Relaxed structures from a DFT study of Fe on Al's site at the antiphase boundary on (110) in RuAl (Pm-3m)

They can include metastable forms and reference structures, such as a clean host or a free molecule. Learned potentials proposed many of the starting structures, and made any amorphous part.

A guest at one site (Al65FeRu66, net moment 2.7 μB), relaxed in r2SCAN:
132
Lattice="0 8.4377 0 -8.9495 0 0 -1.4916 0.5593 23.3739" pbc="T T T"
Ru -8.927 1.79 0.945
Ru -5.971 1.79 0.946
Ru -2.974 1.815 0.946
Al -7.449 3.924 0.945
Al -4.456 3.923 0.943
Al -1.494 3.924 0.945
Ru -2.974 6.029 0.946
Ru -8.927 6.055 0.946
Ru -5.97 6.055 0.947
Fe -7.448 8.142 0.947
Al -4.459 8.142 0.944
Al -1.491 8.142 0.943
Ru -8.944 3.923 3.039
Ru -5.951 3.923 3.037
Ru -8.928 8.141 3.028
Ru -5.968 8.142 3.03
Al -7.448 1.824 3.062
Al -4.465 1.813 3.055
Al -1.482 1.814 3.055
Ru -2.974 3.923 3.052
Al -7.448 6.024 3.062
Al -4.464 6.035 3.056
Al -1.483 6.034 3.055
Ru -2.973 8.143 3.058
Ru -8.943 1.811 5.156
Ru -5.954 1.81 5.156
Ru -2.973 1.819 5.16
Al -7.448 3.924 5.158
Al -4.471 3.924 5.16
Al -1.477 3.924 5.16
Ru -8.943 6.042 5.156
Ru -5.953 6.043 5.156
Ru -2.972 6.033 5.161
Al -7.449 8.143 5.162
Al -4.458 8.143 5.175
Al -1.488 8.143 5.175
Al -7.449 1.808 7.251
Al -4.466 1.807 7.256
Al -1.483 1.807 7.256
Ru -8.941 3.918 7.277
Ru -5.958 3.918 7.278
Ru -2.975 3.918 7.279
Al -7.449 6.025 7.25
Al -4.466 6.026 7.256
Al -1.483 6.026 7.256
Ru -8.94 8.137 7.284
Ru -5.959 8.137 7.284
Ru -2.975 8.137 7.289
Al -7.448 3.951 9.315
Al -4.466 3.951 9.316
Al -1.481 3.951 9.315
Al -7.448 8.17 9.319
Al -4.467 8.17 9.322
Al -1.479 8.17 9.322
Ru -8.939 1.829 9.475
Ru -5.957 1.828 9.475
Ru -2.972 1.829 9.476
Ru -8.938 6.047 9.475
Ru -5.957 6.047 9.475
Ru -2.972 6.047 9.476
Ru -7.453 2.363 11.573
Ru -4.471 2.362 11.573
Ru -1.487 2.361 11.573
Ru -7.455 6.581 11.573
Ru -4.472 6.581 11.573
Ru -1.487 6.581 11.573
Al -8.945 4.458 11.731
Al -5.962 4.458 11.731
Al -2.979 4.458 11.732
Al -8.945 8.678 11.732
Al -5.963 8.678 11.731
Al -2.979 8.677 11.732
Al -8.944 2.383 13.792
Al -5.961 2.383 13.792
Al -2.978 2.383 13.792
Ru -7.453 4.491 13.769
Ru -4.469 4.491 13.769
Ru -1.486 4.491 13.769
Al -8.944 6.602 13.792
Al -5.961 6.602 13.793
Al -2.977 6.602 13.792
Ru -7.453 8.71 13.768
Ru -4.469 8.71 13.768
Ru -1.486 8.71 13.768
Ru -7.454 2.374 15.889
Ru -4.471 2.374 15.889
Ru -1.487 2.374 15.889
Al -8.945 4.486 15.887
Al -5.962 4.486 15.888
Al -2.977 4.486 15.888
Ru -7.454 6.593 15.889
Ru -4.471 6.593 15.889
Ru -1.487 6.593 15.889
Al -8.945 8.704 15.885
Al -5.964 8.704 15.883
Al -2.977 8.704 15.883
Al -8.945 2.376 17.998
Al -5.963 2.376 17.994
Al -2.978 2.376 17.994
Ru -7.455 4.486 18.003
Ru -4.471 4.485 18.002
Ru -1.486 4.486 18.003
Al -8.945 6.594 17.998
Al -5.963 6.594 17.994
Al -2.978 6.594 17.994
Ru -7.455 8.705 17.998
Ru -4.471 8.704 17.993
Ru -1.487 8.704 17.998
Ru -7.451 2.373 20.109
Ru -4.471 2.381 20.104
Ru -1.489 2.373 20.109
Al -8.945 4.487 20.114
Al -5.966 4.487 20.11
Al -2.972 4.487 20.109
Ru -7.451 6.603 20.109
Ru -4.471 6.595 20.104
Ru -1.489 6.603 20.109
Al -8.944 8.706 20.109
Al -5.957 8.706 20.097
Al -2.983 8.705 20.096
Al -8.942 2.383 22.207
Al -5.959 2.373 22.214
Al -2.976 2.373 22.213
Ru -7.445 4.484 22.225
Ru -4.467 4.484 22.21
Ru -1.49 4.484 22.226
Al -8.942 6.584 22.208
Al -5.959 6.595 22.214
Al -2.977 6.595 22.213
Ru -7.463 8.702 22.234
Ru -4.468 8.703 22.205
Ru -1.473 8.703 22.234

A guest at one site (Al65FeRu66, net moment 3.4 μB), relaxed in r2SCAN:
132
Lattice="0 8.4377 0 -8.9495 0 0 -1.4916 0.5593 23.3739" pbc="T T T"
Ru -8.939 1.816 0.946
Ru -5.959 1.815 0.946
Ru -2.974 1.816 0.947
Al -7.449 3.926 0.947
Al -4.468 3.926 0.946
Al -1.481 3.926 0.946
Ru -8.939 6.035 0.947
Ru -5.958 6.035 0.947
Ru -2.974 6.034 0.948
Al -7.449 8.145 0.947
Al -4.467 8.145 0.946
Al -1.482 8.145 0.946
Al -7.447 1.825 3.063
Al -4.467 1.822 3.058
Al -1.478 1.823 3.058
Ru -8.939 3.932 3.056
Ru -5.954 3.932 3.056
Ru -2.972 3.932 3.054
Al -7.448 6.04 3.064
Al -4.467 6.043 3.06
Al -1.479 6.042 3.059
Ru -8.938 8.151 3.056
Ru -5.957 8.151 3.056
Ru -2.972 8.15 3.054
Ru -8.941 1.823 5.169
Ru -5.953 1.823 5.169
Ru -2.972 1.828 5.158
Al -7.447 3.936 5.169
Al -4.468 3.936 5.169
Al -1.478 3.936 5.168
Ru -2.972 6.047 5.161
Ru -8.94 6.051 5.172
Ru -5.953 6.051 5.172
Al -7.448 8.154 5.171
Al -4.465 8.154 5.171
Al -1.481 8.154 5.171
Al -4.458 1.818 7.249
Al -1.489 1.817 7.249
Al -7.449 1.83 7.251
Ru -8.944 3.93 7.298
Ru -5.953 3.931 7.298
Ru -2.973 3.934 7.283
Al -7.449 6.028 7.259
Al -4.465 6.044 7.256
Al -1.482 6.045 7.256
Ru -2.974 8.146 7.285
Ru -8.914 8.154 7.323
Ru -5.984 8.154 7.324
Al -7.447 3.971 9.328
Al -4.455 3.974 9.325
Al -1.491 3.973 9.326
Al -4.461 8.184 9.331
Al -1.483 8.185 9.331
Fe -7.447 8.194 9.399
Ru -8.937 1.836 9.451
Ru -5.957 1.834 9.451
Ru -2.973 1.84 9.467
Ru -8.923 6.085 9.475
Ru -5.975 6.087 9.477
Ru -2.972 6.064 9.472
Ru -7.453 2.344 11.555
Ru -4.482 2.35 11.557
Ru -1.478 2.35 11.558
Ru -7.453 6.564 11.592
Ru -4.471 6.567 11.573
Ru -1.487 6.566 11.572
Al -8.938 4.449 11.729
Al -2.979 4.443 11.728
Al -5.971 4.45 11.728
Al -8.933 8.657 11.707
Al -5.975 8.656 11.707
Al -2.979 8.67 11.728
Al -8.943 2.366 13.784
Al -5.963 2.366 13.784
Al -2.978 2.366 13.782
Ru -7.453 4.469 13.769
Ru -4.471 4.475 13.76
Ru -1.487 4.475 13.761
Al -8.946 6.584 13.796
Al -5.96 6.584 13.796
Al -2.978 6.589 13.79
Ru -7.453 8.694 13.76
Ru -4.475 8.697 13.755
Ru -1.482 8.696 13.755
Ru -7.455 2.362 15.885
Ru -4.471 2.361 15.881
Ru -1.488 2.362 15.881
Al -8.948 4.474 15.883
Al -5.96 4.474 15.883
Al -2.979 4.473 15.879
Ru -7.454 6.58 15.887
Ru -4.47 6.582 15.886
Ru -1.49 6.582 15.886
Al -8.946 8.692 15.879
Al -5.963 8.692 15.879
Al -2.979 8.693 15.874
Al -8.947 2.367 17.989
Al -5.961 2.367 17.989
Al -2.98 2.367 17.988
Ru -7.454 4.478 17.996
Ru -4.47 4.477 17.996
Ru -1.489 4.477 17.996
Al -8.946 6.586 17.99
Al -5.962 6.586 17.991
Al -2.98 6.587 17.992
Ru -7.455 8.697 17.995
Ru -4.471 8.696 17.995
Ru -1.489 8.697 17.994
Ru -7.454 2.374 20.101
Ru -4.47 2.373 20.102
Ru -1.487 2.373 20.102
Al -8.945 4.482 20.104
Al -5.96 4.482 20.104
Al -2.978 4.482 20.105
Ru -7.454 6.592 20.102
Ru -4.471 6.593 20.103
Ru -1.487 6.593 20.102
Al -8.945 8.701 20.104
Al -5.961 8.701 20.104
Al -2.978 8.701 20.104
Al -8.943 2.374 22.21
Al -5.959 2.374 22.211
Al -2.976 2.374 22.212
Ru -7.451 4.483 22.211
Ru -4.468 4.484 22.213
Ru -1.484 4.483 22.212
Al -8.943 6.593 22.211
Al -5.96 6.593 22.212
Al -2.976 6.593 22.212
Ru -7.452 8.703 22.211
Ru -4.468 8.702 22.213
Ru -1.485 8.703 22.212

A guest at one site (Al65FeRu66, net moment 3.2 μB), relaxed in r2SCAN:
132
Lattice="0 8.4377 0 -8.9495 0 0 -1.4916 0.5593 23.3739" pbc="T T T"
Ru -8.939 1.814 0.945
Ru -5.958 1.814 0.945
Ru -2.973 1.813 0.939
Al -7.449 3.925 0.949
Al -4.466 3.924 0.946
Al -1.482 3.924 0.946
Ru -2.974 6.032 0.948
Al -7.449 8.142 0.949
Al -4.466 8.143 0.945
Al -1.482 8.143 0.946
Ru -8.94 6.033 0.95
Ru -5.956 6.032 0.95
Al -4.46 1.817 3.048
Al -1.487 1.817 3.049
Al -7.448 1.817 3.06
Ru -8.941 3.92 3.058
Ru -5.954 3.921 3.058
Ru -2.973 3.927 3.052
Al -7.448 6.036 3.062
Al -4.469 6.036 3.062
Al -1.477 6.036 3.061
Ru -2.973 8.143 3.052
Ru -8.941 8.15 3.057
Ru -5.953 8.15 3.056
Ru -8.928 1.816 5.188
Ru -5.969 1.817 5.187
Ru -2.974 1.817 5.158
Al -7.448 3.933 5.16
Al -4.465 3.923 5.165
Al -1.483 3.922 5.165
Ru -8.944 6.036 5.175
Ru -5.953 6.037 5.174
Ru -2.972 6.036 5.162
Al -7.448 8.134 5.158
Al -4.464 8.144 5.165
Al -1.484 8.144 5.164
Fe -7.449 1.81 7.251
Al -4.459 1.809 7.261
Al -1.49 1.809 7.261
Ru -8.932 3.904 7.281
Ru -5.967 3.905 7.281
Ru -2.975 3.922 7.284
Al -7.449 6.026 7.257
Al -4.457 6.028 7.257
Al -1.493 6.027 7.259
Ru -2.975 8.135 7.283
Ru -8.93 8.153 7.281
Ru -5.969 8.155 7.283
Al -7.448 3.948 9.325
Al -4.465 3.949 9.318
Al -1.481 3.95 9.32
Al -7.448 8.173 9.326
Al -4.464 8.17 9.319
Al -1.481 8.17 9.319
Ru -8.934 1.824 9.461
Ru -5.958 1.823 9.464
Ru -2.971 1.828 9.482
Ru -8.942 6.048 9.464
Ru -5.953 6.047 9.464
Ru -2.972 6.047 9.476
Ru -7.456 2.364 11.567
Ru -4.473 2.36 11.573
Ru -1.489 2.361 11.574
Ru -7.455 6.58 11.564
Ru -4.473 6.578 11.569
Ru -1.487 6.577 11.57
Al -8.946 4.456 11.731
Al -5.963 4.456 11.73
Al -2.979 4.456 11.731
Al -8.947 8.68 11.728
Al -5.963 8.679 11.727
Al -2.978 8.673 11.731
Al -8.943 2.382 13.791
Al -5.963 2.382 13.791
Al -2.977 2.382 13.791
Ru -7.452 4.491 13.766
Ru -4.47 4.49 13.766
Ru -1.486 4.49 13.767
Al -8.943 6.601 13.79
Al -5.962 6.601 13.789
Al -2.978 6.601 13.791
Ru -7.452 8.709 13.765
Ru -4.469 8.709 13.765
Ru -1.486 8.708 13.766
Ru -7.454 2.373 15.888
Ru -4.47 2.372 15.887
Ru -1.487 2.373 15.887
Al -8.945 4.485 15.883
Al -5.961 4.484 15.884
Al -2.979 4.485 15.884
Ru -7.453 6.592 15.887
Ru -4.471 6.592 15.886
Ru -1.487 6.592 15.888
Al -8.944 8.703 15.883
Al -5.962 8.704 15.883
Al -2.979 8.703 15.884
Al -8.945 2.375 17.992
Al -5.962 2.375 17.992
Al -2.979 2.375 17.991
Ru -7.454 4.486 17.998
Ru -4.471 4.485 17.998
Ru -1.487 4.485 17.998
Al -8.945 6.594 17.992
Al -5.961 6.594 17.992
Al -2.98 6.594 17.992
Ru -7.455 8.704 17.998
Ru -4.471 8.704 17.998
Ru -1.487 8.704 17.998
Ru -7.454 2.378 20.102
Ru -4.47 2.378 20.103
Ru -1.487 2.378 20.103
Al -8.944 4.486 20.105
Al -5.961 4.486 20.105
Al -2.978 4.486 20.105
Ru -7.454 6.597 20.104
Ru -4.47 6.597 20.105
Ru -1.487 6.597 20.104
Al -8.944 8.706 20.106
Al -5.961 8.706 20.106
Al -2.978 8.706 20.105
Al -8.942 2.375 22.212
Al -5.961 2.375 22.209
Al -2.974 2.375 22.21
Ru -7.451 4.485 22.212
Ru -4.468 4.485 22.213
Ru -1.484 4.484 22.212
Al -8.943 6.594 22.214
Al -5.96 6.594 22.215
Al -2.975 6.594 22.215
Ru -7.451 8.703 22.212
Ru -4.468 8.703 22.213
Ru -1.484 8.703 22.212

A guest at one site (Al65FeRu66, net moment 2.9 μB), relaxed in r2SCAN:
132
Lattice="0 8.4377 0 -8.9495 0 0 -1.4916 0.5593 23.3739" pbc="T T T"
Ru -2.974 1.815 0.946
Al -4.471 3.924 0.948
Al -1.477 3.924 0.947
Ru -2.974 6.03 0.946
Al -7.449 8.142 0.946
Al -4.46 8.142 0.935
Al -1.489 8.142 0.934
Ru -8.944 1.807 0.952
Ru -5.953 1.808 0.951
Al -7.45 3.924 0.951
Ru -8.944 6.038 0.951
Ru -5.953 6.038 0.951
Ru -2.972 3.926 3.05
Ru -2.972 8.145 3.045
Al -7.448 1.827 3.051
Al -4.464 1.816 3.06
Al -1.483 1.816 3.06
Ru -8.946 3.926 3.066
Ru -5.95 3.926 3.064
Al -7.448 6.026 3.05
Al -4.465 6.038 3.059
Al -1.483 6.037 3.059
Ru -8.928 8.145 3.072
Ru -5.97 8.145 3.073
Ru -8.926 1.795 5.163
Ru -5.97 1.795 5.163
Ru -2.973 1.82 5.164
Al -7.448 3.926 5.16
Al -4.454 3.926 5.163
Al -1.494 3.926 5.164
Ru -2.974 6.038 5.164
Ru -8.926 6.061 5.161
Ru -5.97 6.061 5.162
Fe -7.449 8.147 5.153
Al -4.458 8.145 5.163
Al -1.489 8.145 5.164
Al -7.449 1.817 7.264
Al -4.465 1.812 7.257
Al -1.484 1.813 7.257
Ru -8.943 3.922 7.266
Ru -5.954 3.922 7.266
Ru -2.975 3.923 7.282
Al -7.449 6.027 7.262
Al -4.467 6.031 7.256
Al -1.482 6.03 7.256
Ru -8.934 8.143 7.262
Ru -5.964 8.144 7.262
Ru -2.975 8.14 7.289
Al -7.447 3.954 9.309
Al -4.47 3.954 9.314
Al -1.476 3.954 9.313
Al -7.448 8.171 9.314
Al -4.461 8.173 9.327
Al -1.485 8.173 9.328
Ru -8.939 1.827 9.472
Ru -5.955 1.826 9.472
Ru -2.972 1.834 9.476
Ru -2.973 6.048 9.475
Ru -8.941 6.054 9.471
Ru -5.955 6.055 9.471
Ru -7.453 2.358 11.569
Ru -4.471 2.358 11.573
Ru -1.488 2.358 11.573
Ru -7.454 6.575 11.572
Ru -4.471 6.578 11.573
Ru -1.488 6.578 11.573
Al -8.946 4.454 11.729
Al -5.962 4.454 11.729
Al -2.978 4.454 11.73
Al -8.944 8.674 11.732
Al -5.963 8.674 11.733
Al -2.979 8.674 11.736
Al -8.943 2.38 13.791
Al -5.961 2.38 13.791
Al -2.977 2.38 13.792
Ru -7.452 4.488 13.767
Ru -4.469 4.488 13.766
Ru -1.486 4.488 13.767
Al -8.944 6.598 13.792
Al -5.961 6.598 13.792
Al -2.978 6.599 13.793
Ru -7.452 8.707 13.768
Ru -4.469 8.707 13.77
Ru -1.485 8.707 13.769
Ru -7.454 2.371 15.888
Ru -4.47 2.371 15.888
Ru -1.486 2.372 15.888
Al -8.945 4.483 15.884
Al -5.961 4.483 15.885
Al -2.979 4.483 15.886
Ru -7.454 6.59 15.889
Ru -4.471 6.59 15.888
Ru -1.487 6.589 15.888
Al -8.945 8.701 15.886
Al -5.962 8.702 15.886
Al -2.977 8.702 15.886
Al -8.945 2.373 17.993
Al -5.962 2.374 17.993
Al -2.978 2.374 17.993
Ru -7.454 4.484 17.999
Ru -4.471 4.484 18.001
Ru -1.487 4.484 17.999
Al -8.946 6.593 17.993
Al -5.962 6.593 17.993
Al -2.979 6.592 17.993
Ru -7.455 8.703 17.998
Ru -4.471 8.703 17.999
Ru -1.487 8.703 17.999
Ru -7.454 2.377 20.105
Ru -4.47 2.377 20.105
Ru -1.486 2.377 20.105
Al -8.944 4.486 20.107
Al -5.962 4.486 20.108
Al -2.977 4.486 20.108
Ru -7.454 6.596 20.105
Ru -4.47 6.596 20.105
Ru -1.486 6.596 20.105
Al -8.944 8.704 20.105
Al -5.963 8.704 20.103
Al -2.976 8.704 20.103
Al -8.943 2.375 22.219
Al -5.96 2.375 22.213
Al -2.976 2.375 22.213
Ru -7.452 4.484 22.216
Ru -4.468 4.484 22.214
Ru -1.483 4.484 22.215
Al -8.943 6.593 22.218
Al -5.96 6.593 22.213
Al -2.976 6.593 22.213
Ru -7.452 8.703 22.21
Ru -4.468 8.703 22.205
Ru -1.484 8.703 22.21

A guest at one site (Al65FeRu66, net moment 2.7 μB), relaxed in r2SCAN:
132
Lattice="0 8.4377 0 -8.9495 0 0 -1.4916 0.5593 23.3739" pbc="T T T"
Ru -8.928 1.814 0.924
Ru -5.97 1.813 0.925
Al -7.449 3.933 0.95
Al -4.466 3.922 0.943
Al -1.484 3.923 0.942
Ru -8.945 6.031 0.934
Ru -5.951 6.031 0.932
Ru -2.975 6.032 0.947
Al -7.45 8.133 0.949
Al -4.467 8.144 0.942
Al -1.482 8.144 0.941
Ru -2.974 1.812 0.952
Ru -8.942 3.919 3.046
Ru -5.954 3.918 3.046
Ru -8.942 8.148 3.045
Ru -5.954 8.149 3.045
Ru -2.972 8.142 3.049
Al -7.449 1.815 3.055
Al -4.46 1.815 3.068
Al -1.487 1.815 3.066
Ru -2.972 3.926 3.05
Al -7.447 6.034 3.051
Al -4.47 6.034 3.053
Al -1.478 6.034 3.053
Ru -8.939 1.818 5.163
Ru -5.958 1.818 5.164
Ru -2.974 1.818 5.167
Al -7.449 3.925 5.159
Al -4.466 3.925 5.163
Al -1.482 3.925 5.164
Ru -8.94 6.037 5.157
Ru -5.957 6.037 5.158
Ru -2.974 6.037 5.159
Al -7.448 8.143 5.158
Al -4.466 8.143 5.162
Al -1.482 8.143 5.163
Al -7.45 1.809 7.258
Al -4.468 1.808 7.259
Al -1.481 1.808 7.26
Ru -8.941 3.92 7.282
Ru -5.959 3.919 7.281
Ru -2.975 3.919 7.282
Al -7.449 6.027 7.256
Al -4.467 6.027 7.255
Al -1.483 6.027 7.255
Ru -8.94 8.138 7.281
Ru -5.958 8.138 7.281
Ru -2.975 8.138 7.281
Al -7.448 3.953 9.318
Al -4.465 3.952 9.318
Al -1.481 3.953 9.319
Al -7.447 8.171 9.318
Al -4.464 8.171 9.318
Al -1.482 8.171 9.318
Ru -8.938 1.829 9.476
Ru -5.955 1.829 9.476
Ru -2.972 1.829 9.476
Ru -8.939 6.05 9.475
Ru -5.956 6.049 9.476
Ru -2.972 6.048 9.475
Ru -7.455 2.362 11.574
Ru -4.472 2.361 11.574
Ru -1.489 2.362 11.574
Ru -7.454 6.578 11.574
Ru -4.472 6.58 11.574
Ru -1.488 6.579 11.574
Al -8.946 4.457 11.732
Al -5.962 4.457 11.732
Al -2.98 4.458 11.732
Al -8.946 8.676 11.732
Al -5.963 8.676 11.731
Al -2.979 8.676 11.732
Al -8.943 2.382 13.792
Al -5.962 2.382 13.79
Al -2.976 2.382 13.79
Ru -7.453 4.491 13.769
Ru -4.469 4.49 13.769
Ru -1.485 4.49 13.769
Al -8.944 6.601 13.794
Al -5.961 6.601 13.795
Al -2.977 6.601 13.795
Ru -7.452 8.708 13.768
Ru -4.469 8.709 13.768
Ru -1.485 8.709 13.768
Ru -7.454 2.373 15.887
Ru -4.47 2.373 15.883
Ru -1.486 2.373 15.886
Al -8.945 4.485 15.892
Al -5.962 4.485 15.887
Al -2.978 4.485 15.887
Ru -7.453 6.592 15.893
Ru -4.47 6.592 15.891
Ru -1.487 6.592 15.892
Al -8.945 8.703 15.891
Al -5.962 8.703 15.886
Al -2.978 8.703 15.887
Al -8.944 2.375 17.995
Al -5.957 2.375 17.983
Al -2.984 2.375 17.982
Ru -7.451 4.48 18.004
Ru -4.472 4.486 18.001
Ru -1.49 4.479 18.005
Al -8.946 6.594 17.999
Al -5.966 6.594 17.997
Al -2.974 6.594 17.997
Ru -7.451 8.709 18.004
Ru -4.471 8.703 18
Ru -1.49 8.71 18.004
Ru -7.466 2.376 20.126
Ru -4.47 2.378 20.097
Ru -1.474 2.377 20.125
Al -8.944 4.495 20.101
Al -5.962 4.485 20.108
Al -2.977 4.484 20.108
Ru -7.448 6.597 20.116
Ru -4.469 6.596 20.103
Ru -1.492 6.597 20.118
Al -8.944 8.696 20.1
Al -5.96 8.706 20.108
Al -2.978 8.706 20.107
Fe -8.942 2.375 22.212
Al -5.953 2.375 22.212
Al -2.983 2.375 22.212
Ru -7.464 4.462 22.213
Ru -4.469 4.486 22.212
Ru -1.471 4.462 22.212
Al -8.942 6.594 22.212
Al -5.949 6.594 22.211
Al -2.987 6.594 22.213
Ru -7.464 8.726 22.212
Ru -4.467 8.702 22.212
Ru -1.471 8.726 22.21
